Relaxed structures from a DFT study of Ti(N(CH3)2)3 adsorbed on Al-terminated Al3Ti(110)

They can include metastable forms and reference structures, such as a clean host or a free molecule. Learned potentials proposed many of the starting structures, and made any amorphous part.

A slab (Al88C6H18N3Ti25), relaxed in rev-vdW-DF2 with the first 64 atoms held:
140
Lattice="13.8447 0 0 -3.1364 13.4847 0 0 0 25" pbc="T T F"
Al 2.4 0.843 6
Al 9.322 0.843 6
Al 0.277 2.528 6
Al 7.2 2.528 6
Al 5.077 4.214 6
Al 11.999 4.214 6
Al 2.954 5.9 6
Al 9.877 5.9 6
Al 0.832 7.585 6
Al 7.754 7.585 6
Al -1.291 9.271 6
Al 5.631 9.271 6
Al 3.509 10.956 6
Al 10.431 10.956 6
Al 1.386 12.642 6
Al 8.309 12.642 6
Al 0 0 7.355
Ti 6.922 0 7.355
Al 4.8 1.686 7.355
Ti 11.722 1.686 7.355
Ti 2.677 3.371 7.355
Al 9.599 3.371 7.355
Al 0.554 5.057 7.355
Ti 7.477 5.057 7.355
Ti -1.568 6.742 7.355
Al 5.354 6.742 7.355
Ti 3.232 8.428 7.355
Al 10.154 8.428 7.355
Al 1.109 10.114 7.355
Ti 8.031 10.114 7.355
Ti -1.014 11.799 7.355
Al 5.909 11.799 7.355
Al 2.4 0.843 8.71
Al 9.322 0.843 8.71
Al 0.277 2.528 8.71
Al 7.2 2.528 8.71
Al 5.077 4.214 8.71
Al 11.999 4.214 8.71
Al 2.954 5.9 8.71
Al 9.877 5.9 8.71
Al 0.832 7.585 8.71
Al 7.754 7.585 8.71
Al -1.291 9.271 8.71
Al 5.631 9.271 8.71
Al 3.509 10.956 8.71
Al 10.431 10.956 8.71
Al 1.386 12.642 8.71
Al 8.309 12.642 8.71
Ti 0 0 10.066
Al 6.922 0 10.066
Ti 4.8 1.686 10.066
Al 11.722 1.686 10.066
Al 2.677 3.371 10.066
Ti 9.599 3.371 10.066
Ti 0.554 5.057 10.066
Al 7.477 5.057 10.066
Al -1.568 6.742 10.066
Ti 5.354 6.742 10.066
Al 3.232 8.428 10.066
Ti 10.154 8.428 10.066
Ti 1.109 10.114 10.066
Al 8.031 10.114 10.066
Al -1.014 11.799 10.066
Ti 5.909 11.799 10.066
Al 2.404 0.842 11.404
Al 9.326 0.845 11.441
Al 0.278 2.526 11.388
Al 7.199 2.531 11.373
Al 5.074 4.215 11.414
Al 11.998 4.21 11.44
Al 2.951 5.9 11.414
Al 9.874 5.899 11.374
Al 0.83 7.582 11.417
Al 7.752 7.588 11.414
Al -1.287 9.269 11.415
Al 5.63 9.274 11.414
Al 3.512 10.959 11.417
Al 10.433 10.952 11.404
Al 1.389 12.639 11.415
Al 8.311 12.642 11.388
Ti 6.926 0.02 12.779
Ti 11.737 1.675 12.846
Ti 2.669 3.368 12.783
Ti 7.468 5.064 12.774
Ti 12.258 6.735 12.779
Ti 3.228 8.431 12.783
Ti 8.033 10.123 12.783
Ti -1.003 11.791 12.777
Al 4.781 1.678 12.943
Al 10.157 8.448 12.943
Al -3.101 13.457 12.879
Al 9.6 3.371 12.999
Al 0.526 5.031 12.987
Al 5.345 6.75 12.96
Al 1.113 10.111 12.972
Al 5.928 11.834 12.988
Al 2.419 0.83 14.043
Al 0.29 2.471 13.996
Al 7.142 2.546 13.977
Al 9.846 5.952 13.978
Al 10.448 10.941 14.044
Al 8.367 12.643 13.997
Al 5.054 4.227 14.06
Al 2.94 5.907 14.06
Al 0.817 7.575 14.064
Al 7.736 7.605 14.06
Al -1.287 9.258 14.062
Al 5.621 9.284 14.06
Al 3.515 10.973 14.064
Al 1.4 12.641 14.062
Al 9.267 0.84 14.205
Al 11.991 4.27 14.205
Ti 11.532 1.84 15.702
H -2.826 13.238 15.818
N 9.612 1.036 16.18
N 11.883 3.892 16.18
H 8.575 2.891 16.368
H 0.152 3.664 16.416
H 9.843 4.486 16.375
H 7.172 12.513 16.421
N 12.722 0.894 16.846
H -0.478 5.285 16.814
H 5.451 12.764 16.821
C -3.129 13.48 16.845
H 7.675 1.472 16.948
C 8.681 1.93 16.891
C -0.692 4.202 16.874
C 10.805 4.599 16.894
H 11.026 5.682 16.949
C 6.459 13.216 16.878
H 0.876 0.447 17.366
H 10.471 12.533 17.367
H 9.021 2.125 17.926
H -0.746 3.922 17.94
H 10.696 4.225 17.93
H 6.721 13.335 17.944
C 12.311 1.223 18.208
H 11.444 1.912 18.218
H 12.016 0.316 18.767
H 13.129 1.716 18.765

A slab (Al88C6H18N3Ti25), relaxed in rev-vdW-DF2 with the first 64 atoms held:
140
Lattice="13.8447 0 0 -3.1364 13.4847 0 0 0 25" pbc="T T F"
Al 2.4 0.843 6
Al 9.322 0.843 6
Al 0.277 2.528 6
Al 7.2 2.528 6
Al 5.077 4.214 6
Al 11.999 4.214 6
Al 2.954 5.9 6
Al 9.877 5.9 6
Al 0.832 7.585 6
Al 7.754 7.585 6
Al -1.291 9.271 6
Al 5.631 9.271 6
Al 3.509 10.956 6
Al 10.431 10.956 6
Al 1.386 12.642 6
Al 8.309 12.642 6
Al 0 0 7.355
Ti 6.922 0 7.355
Al 4.8 1.686 7.355
Ti 11.722 1.686 7.355
Ti 2.677 3.371 7.355
Al 9.599 3.371 7.355
Al 0.554 5.057 7.355
Ti 7.477 5.057 7.355
Ti -1.568 6.742 7.355
Al 5.354 6.742 7.355
Ti 3.232 8.428 7.355
Al 10.154 8.428 7.355
Al 1.109 10.114 7.355
Ti 8.031 10.114 7.355
Ti -1.014 11.799 7.355
Al 5.909 11.799 7.355
Al 2.4 0.843 8.71
Al 9.322 0.843 8.71
Al 0.277 2.528 8.71
Al 7.2 2.528 8.71
Al 5.077 4.214 8.71
Al 11.999 4.214 8.71
Al 2.954 5.9 8.71
Al 9.877 5.9 8.71
Al 0.832 7.585 8.71
Al 7.754 7.585 8.71
Al -1.291 9.271 8.71
Al 5.631 9.271 8.71
Al 3.509 10.956 8.71
Al 10.431 10.956 8.71
Al 1.386 12.642 8.71
Al 8.309 12.642 8.71
Ti 0 0 10.066
Al 6.922 0 10.066
Ti 4.8 1.686 10.066
Al 11.722 1.686 10.066
Al 2.677 3.371 10.066
Ti 9.599 3.371 10.066
Ti 0.554 5.057 10.066
Al 7.477 5.057 10.066
Al -1.568 6.742 10.066
Ti 5.354 6.742 10.066
Al 3.232 8.428 10.066
Ti 10.154 8.428 10.066
Ti 1.109 10.114 10.066
Al 8.031 10.114 10.066
Al -1.014 11.799 10.066
Ti 5.909 11.799 10.066
Al 9.868 5.9 11.349
Al 8.311 12.642 11.343
Al 2.412 0.841 11.387
Al 0.277 2.523 11.432
Al 7.195 2.526 11.395
Al 5.072 4.213 11.416
Al 11.989 4.215 11.41
Al 2.949 5.894 11.419
Al 0.829 7.578 11.416
Al 7.75 7.591 11.412
Al -1.286 9.27 11.413
Al 5.627 9.273 11.412
Al 3.511 10.959 11.419
Al 10.434 10.96 11.406
Al 1.395 12.639 11.415
Al 9.328 0.842 11.469
Ti 6.938 0.017 12.797
Ti 11.736 1.705 12.832
Ti 2.666 3.348 12.795
Ti 7.461 5.066 12.77
Ti 12.252 6.741 12.766
Ti 3.225 8.424 12.783
Ti 8.031 10.125 12.768
Ti -0.998 11.789 12.777
Al 4.808 1.685 12.944
Al 10.158 8.468 12.936
Al -3.089 13.483 12.874
Al 9.573 3.368 12.964
Al 0.512 5.003 13.032
Al 5.337 6.744 12.963
Al 1.117 10.108 12.971
Al 5.926 11.834 13.003
Al 9.814 5.99 13.932
Al 8.363 12.63 13.904
Al 2.46 0.81 14.008
Al 7.174 2.531 14.023
Al 10.448 10.945 14.046
Al 5.057 4.215 14.064
Al 11.929 4.314 14.132
Al 2.938 5.891 14.065
Al 0.817 7.574 14.06
Al 7.721 7.617 14.055
Al -1.285 9.256 14.063
Al 5.616 9.279 14.057
Al 3.521 10.961 14.068
Al 1.422 12.632 14.061
Al 0.289 2.409 14.195
Al 9.353 0.852 14.289
Ti 11.751 1.993 15.61
H 12.684 0.047 16.02
H 9.445 4.076 16.012
N 11.574 4.037 16.11
N 9.886 0.961 16.242
N -0.108 1.912 16.182
H -2.578 13.354 16.177
H 7.699 12.515 16.285
H -0.263 4.692 16.384
C 13.568 0.502 16.539
H 8.475 2.522 16.621
C 10.267 4.48 16.617
H 10.193 5.586 16.579
H 1.226 3.485 16.724
C 12.603 4.776 16.868
H 12.345 5.851 16.888
C 7.014 13.139 16.884
H 6.078 12.563 16.999
C 8.878 1.623 17.099
H 1.79 1.859 17.114
C 0.894 2.504 17.084
H 8.027 0.94 17.277
H 13.441 0.369 17.628
H 10.128 4.18 17.672
H 12.677 4.418 17.911
H 7.461 13.27 17.888
H 9.302 1.902 18.082
H 0.503 2.606 18.113

A slab (Al88C6H18N3Ti25), relaxed in rev-vdW-DF2 with the first 64 atoms held:
140
Lattice="13.8447 0 0 -3.1364 13.4847 0 0 0 25" pbc="T T F"
Al 2.4 0.843 6
Al 9.322 0.843 6
Al 0.277 2.528 6
Al 7.2 2.528 6
Al 5.077 4.214 6
Al 11.999 4.214 6
Al 2.954 5.9 6
Al 9.877 5.9 6
Al 0.832 7.585 6
Al 7.754 7.585 6
Al -1.291 9.271 6
Al 5.631 9.271 6
Al 3.509 10.956 6
Al 10.431 10.956 6
Al 1.386 12.642 6
Al 8.309 12.642 6
Al 0 0 7.355
Ti 6.922 0 7.355
Al 4.8 1.686 7.355
Ti 11.722 1.686 7.355
Ti 2.677 3.371 7.355
Al 9.599 3.371 7.355
Al 0.554 5.057 7.355
Ti 7.477 5.057 7.355
Ti -1.568 6.742 7.355
Al 5.354 6.742 7.355
Ti 3.232 8.428 7.355
Al 10.154 8.428 7.355
Al 1.109 10.114 7.355
Ti 8.031 10.114 7.355
Ti -1.014 11.799 7.355
Al 5.909 11.799 7.355
Al 2.4 0.843 8.71
Al 9.322 0.843 8.71
Al 0.277 2.528 8.71
Al 7.2 2.528 8.71
Al 5.077 4.214 8.71
Al 11.999 4.214 8.71
Al 2.954 5.9 8.71
Al 9.877 5.9 8.71
Al 0.832 7.585 8.71
Al 7.754 7.585 8.71
Al -1.291 9.271 8.71
Al 5.631 9.271 8.71
Al 3.509 10.956 8.71
Al 10.431 10.956 8.71
Al 1.386 12.642 8.71
Al 8.309 12.642 8.71
Ti 0 0 10.066
Al 6.922 0 10.066
Ti 4.8 1.686 10.066
Al 11.722 1.686 10.066
Al 2.677 3.371 10.066
Ti 9.599 3.371 10.066
Ti 0.554 5.057 10.066
Al 7.477 5.057 10.066
Al -1.568 6.742 10.066
Ti 5.354 6.742 10.066
Al 3.232 8.428 10.066
Ti 10.154 8.428 10.066
Ti 1.109 10.114 10.066
Al 8.031 10.114 10.066
Al -1.014 11.799 10.066
Ti 5.909 11.799 10.066
Al 2.397 0.847 11.419
Al 9.318 0.851 11.396
Al 0.275 2.53 11.415
Al 7.192 2.536 11.397
Al 5.073 4.216 11.419
Al 12.005 4.212 11.412
Al 2.952 5.902 11.416
Al 9.881 5.898 11.417
Al 0.835 7.58 11.412
Al 7.761 7.584 11.372
Al -1.288 9.267 11.417
Al 5.633 9.264 11.445
Al 10.434 10.95 11.373
Al 3.499 10.958 11.396
Al 1.377 12.648 11.397
Al 8.316 12.642 11.445
Ti 6.917 0.004 12.779
Ti 11.713 1.688 12.767
Ti 2.675 3.373 12.79
Ti 7.477 5.06 12.773
Ti -1.563 6.738 12.781
Ti 3.228 8.436 12.768
Ti 8.044 10.104 12.769
Ti -1.017 11.799 12.773
Al 5.927 11.784 12.89
Al 13.837 0.004 12.987
Al 4.798 1.687 12.968
Al 9.608 3.39 12.954
Al 0.555 5.057 12.969
Al 5.348 6.749 12.987
Al 10.167 8.417 12.953
Al 1.093 10.101 12.954
Al 9.3 0.839 14.007
Al 7.202 2.562 14.03
Al 7.783 7.577 13.973
Al 10.445 10.93 13.974
Al 3.508 10.979 14.008
Al 1.354 12.633 14.03
Al 2.402 0.851 14.069
Al 0.267 2.526 14.065
Al 5.069 4.21 14.069
Al 11.999 4.207 14.06
Al 2.954 5.91 14.065
Al 9.887 5.897 14.066
Al 0.839 7.587 14.06
Al -1.287 9.261 14.065
Al 5.612 9.261 14.226
Al 8.314 12.664 14.227
Ti 6.009 11.72 15.687
H 6.482 0.349 15.945
N 5.717 9.61 16.188
N 7.994 12.49 16.189
H 7.761 9.044 16.369
H 9.02 10.634 16.382
H 10.439 1.011 16.452
H 3.608 9.824 16.465
N 4.827 12.655 16.837
C 6.835 0.066 16.944
C 11.138 0.297 16.91
H 12.147 0.749 16.875
H 4.255 8.217 16.872
C 6.812 8.938 16.911
C 4.465 9.303 16.914
C 8.898 11.583 16.92
H 6.599 7.857 17.009
H 9.9 12.042 17.023
H 7.112 0.986 17.497
H 2.862 13.069 17.491
H 6.935 9.345 17.934
H 8.526 11.371 17.941
H 10.863 0.162 17.971
H 4.54 9.594 17.976
H 6.187 11.572 18.079
C 5.319 12.262 18.154
H 4.541 11.736 18.736
H 5.656 13.138 18.738

A slab (Al88C6H18N3Ti25, net moment 0.5 μB), relaxed in rev-vdW-DF2 with the first 64 atoms held:
140
Lattice="13.8447 0 0 -3.1364 13.4847 0 0 0 25" pbc="T T F"
Al 2.4 0.843 6
Al 9.322 0.843 6
Al 0.277 2.528 6
Al 7.2 2.528 6
Al 5.077 4.214 6
Al 11.999 4.214 6
Al 2.954 5.9 6
Al 9.877 5.9 6
Al 0.832 7.585 6
Al 7.754 7.585 6
Al -1.291 9.271 6
Al 5.631 9.271 6
Al 3.509 10.956 6
Al 10.431 10.956 6
Al 1.386 12.642 6
Al 8.309 12.642 6
Al 0 0 7.355
Ti 6.922 0 7.355
Al 4.8 1.686 7.355
Ti 11.722 1.686 7.355
Ti 2.677 3.371 7.355
Al 9.599 3.371 7.355
Al 0.554 5.057 7.355
Ti 7.477 5.057 7.355
Ti -1.568 6.742 7.355
Al 5.354 6.742 7.355
Ti 3.232 8.428 7.355
Al 10.154 8.428 7.355
Al 1.109 10.114 7.355
Ti 8.031 10.114 7.355
Ti -1.014 11.799 7.355
Al 5.909 11.799 7.355
Al 2.4 0.843 8.71
Al 9.322 0.843 8.71
Al 0.277 2.528 8.71
Al 7.2 2.528 8.71
Al 5.077 4.214 8.71
Al 11.999 4.214 8.71
Al 2.954 5.9 8.71
Al 9.877 5.9 8.71
Al 0.832 7.585 8.71
Al 7.754 7.585 8.71
Al -1.291 9.271 8.71
Al 5.631 9.271 8.71
Al 3.509 10.956 8.71
Al 10.431 10.956 8.71
Al 1.386 12.642 8.71
Al 8.309 12.642 8.71
Ti 0 0 10.066
Al 6.922 0 10.066
Ti 4.8 1.686 10.066
Al 11.722 1.686 10.066
Al 2.677 3.371 10.066
Ti 9.599 3.371 10.066
Ti 0.554 5.057 10.066
Al 7.477 5.057 10.066
Al -1.568 6.742 10.066
Ti 5.354 6.742 10.066
Al 3.232 8.428 10.066
Ti 10.154 8.428 10.066
Ti 1.109 10.114 10.066
Al 8.031 10.114 10.066
Al -1.014 11.799 10.066
Ti 5.909 11.799 10.066
Al 2.395 0.843 11.412
Al 9.322 0.837 11.415
Al 0.277 2.534 11.414
Al 7.203 2.524 11.416
Al 5.087 4.213 11.385
Al 12.002 4.217 11.418
Al 2.963 5.903 11.401
Al 9.885 5.9 11.418
Al 0.838 7.582 11.445
Al 7.76 7.582 11.376
Al -1.295 9.27 11.388
Al 5.63 9.271 11.446
Al 3.506 10.956 11.381
Al 10.425 10.957 11.415
Al 1.383 12.643 11.41
Al 8.304 12.637 11.417
Ti 11.72 1.682 12.784
Ti 2.685 3.367 12.769
Ti 7.489 5.049 12.777
Ti -1.548 6.762 12.794
Ti 3.249 8.421 12.771
Ti 8.021 10.091 12.785
Ti -1.027 11.806 12.772
Ti 3.778 13.472 12.779
Al 10.164 8.43 12.942
Al 1.072 10.095 12.896
Al 13.834 0 12.967
Al 4.795 1.666 12.954
Al 9.611 3.368 12.971
Al 0.575 5.099 13.01
Al 5.393 6.758 12.984
Al 5.878 11.755 13.001
Al 5.116 4.181 14.006
Al 2.981 5.819 14.026
Al 7.806 7.577 13.988
Al -1.323 9.288 14.013
Al 3.44 10.929 13.986
Al 2.39 0.843 14.062
Al 9.324 0.831 14.06
Al 0.279 2.531 14.059
Al 7.214 2.506 14.062
Al 12.017 4.221 14.064
Al 9.906 5.895 14.062
Al 10.409 10.96 14.061
Al 1.368 12.643 14.053
Al 8.293 12.624 14.064
Al 0.902 7.691 14.23
Al 5.604 9.243 14.248
Ti 3.434 7.877 15.778
H 1.37 10.172 16.071
N 1.326 8.045 16.16
N 5.267 9.019 16.198
H 6.451 7.262 16.421
H 4.226 4.618 16.461
H 4.278 10.892 16.475
H 0.969 5.999 16.628
C 0.941 9.365 16.685
H -0.161 9.492 16.684
H 7.302 8.791 16.809
H -0.436 7.081 16.868
C 6.335 8.257 16.878
C 5.083 10.287 16.927
H 6.006 10.898 16.908
C 0.663 6.999 16.969
N 3.77 6.555 17.125
C 4.166 5.194 17.396
H 1.283 9.489 17.731
H 5.155 5.149 17.898
H 6.108 8.118 17.948
H 0.911 7.103 18.038
H 4.821 10.104 17.985
H 3.435 4.686 18.059
H 3.269 8.34 18.181
C 3.578 7.29 18.369
H 2.792 6.833 18.998
H 4.503 7.333 18.975
